Relaxed crystal structures

CsIr2S4 (Pm), relaxed in r2SCAN+rVV10:
{"group": "Pm", "cell": {"a": 6.112, "b": 3.64, "c": 8.056, "beta": 106.12}, "sites": [["Cs", "1a", 0, 0, 0], ["Ir", "1a", 0.4836, 0, 0.4997], ["Ir", "1b", 0.9737, 0.5, 0.4973], ["S", "1a", 0.1961, 0, 0.6431], ["S", "1a", 0.7543, 0, 0.3376], ["S", "1b", 0.2639, 0.5, 0.3526], ["S", "1b", 0.6977, 0.5, 0.6549]]}

Rh2IrS4 (C2/m), relaxed in r2SCAN+rVV10:
{"group": "C2/m", "cell": {"a": 10.374, "b": 10.805, "c": 6.249, "beta": 107.74}, "sites": [["Ir", "2a", 0, 0, 0], ["Ir", "4h", 0, 0.1618, 0.5], ["Rh", "8j", 0.3633, 0.1459, 0.9504], ["Rh", "4i", 0.3507, 0, 0.5538], ["S", "4i", 0.4154, 0, 0.2265], ["S", "4i", 0.1177, 0, 0.3886], ["S", "8j", 0.1252, 0.1577, 0.8858], ["S", "8j", 0.3512, 0.2088, 0.6002]]}

CoRh2S4 (C2/m), relaxed in r2SCAN+rVV10:
{"group": "C2/m", "cell": {"a": 10.171, "b": 10.6, "c": 6.106, "beta": 107.14}, "sites": [["Co", "2a", 0, 0, 0], ["Co", "4h", 0, 0.1555, 0.5], ["Rh", "8j", 0.3623, 0.1489, 0.9518], ["Rh", "4i", 0.3498, 0, 0.5559], ["S", "4i", 0.4147, 0, 0.227], ["S", "4i", 0.1125, 0, 0.3858], ["S", "8j", 0.1208, 0.1531, 0.8777], ["S", "8j", 0.3524, 0.2146, 0.596]]}

AlRh2S4 (C2/m), relaxed in r2SCAN+rVV10:
{"group": "C2/m", "cell": {"a": 10.605, "b": 10.838, "c": 6.267, "beta": 108.46}, "sites": [["Al", "2a", 0, 0, 0], ["Al", "4h", 0, 0.1528, 0.5], ["Rh", "8j", 0.3654, 0.1424, 0.9557], ["Rh", "4i", 0.3549, 0, 0.5569], ["S", "4i", 0.4173, 0, 0.2308], ["S", "4i", 0.1248, 0, 0.3881], ["S", "8j", 0.128, 0.1585, 0.8845], ["S", "8j", 0.3475, 0.2106, 0.6021]]}

Rh2RuS4 (C2/m), relaxed in r2SCAN+rVV10:
{"group": "C2/m", "cell": {"a": 10.387, "b": 10.842, "c": 6.177, "beta": 107.27}, "sites": [["Ru", "2a", 0, 0, 0], ["Ru", "4h", 0, 0.1636, 0.5], ["Rh", "8j", 0.3587, 0.1483, 0.9526], ["Rh", "4i", 0.3493, 0, 0.5557], ["S", "4i", 0.4134, 0, 0.2273], ["S", "4i", 0.1197, 0, 0.3948], ["S", "8j", 0.1245, 0.1567, 0.8843], ["S", "8j", 0.3508, 0.2101, 0.5969]]}

PtRh2S4 (C2/m), relaxed in r2SCAN+rVV10:
{"group": "C2/m", "cell": {"a": 10.622, "b": 10.848, "c": 6.317, "beta": 109.64}, "sites": [["Pt", "2a", 0, 0, 0], ["Pt", "4h", 0, 0.1694, 0.5], ["Rh", "8j", 0.3655, 0.1436, 0.9506], ["Rh", "4i", 0.3477, 0, 0.5496], ["S", "4i", 0.4167, 0, 0.2325], ["S", "4i", 0.118, 0, 0.394], ["S", "8j", 0.1293, 0.1612, 0.8908], ["S", "8j", 0.3494, 0.2069, 0.6035]]}

RhIr2S4 (C2/m), relaxed in r2SCAN+rVV10:
{"group": "C2/m", "cell": {"a": 10.451, "b": 10.77, "c": 6.262, "beta": 108.28}, "sites": [["Rh", "2a", 0, 0, 0], ["Rh", "4h", 0, 0.1601, 0.5], ["Ir", "8j", 0.3634, 0.1462, 0.9526], ["Ir", "4i", 0.3489, 0, 0.5562], ["S", "4i", 0.4145, 0, 0.2327], ["S", "4i", 0.1182, 0, 0.3893], ["S", "8j", 0.127, 0.1587, 0.8865], ["S", "8j", 0.3518, 0.2095, 0.6037]]}

Rh2IrS4 (C2/m), relaxed in r2SCAN+rVV10:
{"group": "C2/m", "cell": {"a": 12.04, "b": 3.497, "c": 5.993, "beta": 117.16}, "sites": [["Ir", "2a", 0, 0, 0], ["Rh", "4i", 0.2736, 0, 0.2956], ["S", "4i", 0.1212, 0, 0.4455], ["S", "4i", 0.3703, 0, 0.0249]]}

Rh2IrS4 (P-1), no spin, relaxed in r2SCAN+rVV10:
{"group": "P-1", "cell": {"a": 6.18, "b": 3.644, "c": 5.839, "alpha": 86.77, "beta": 110.3, "gamma": 67.53}, "sites": [["Ir", "1a", 0, 0, 0], ["Rh", "2i", 0.5636, 0.8074, 0.3223], ["S", "2i", 0.2185, 0.8602, 0.442], ["S", "2i", 0.7457, 0.6598, 0.0277]]}
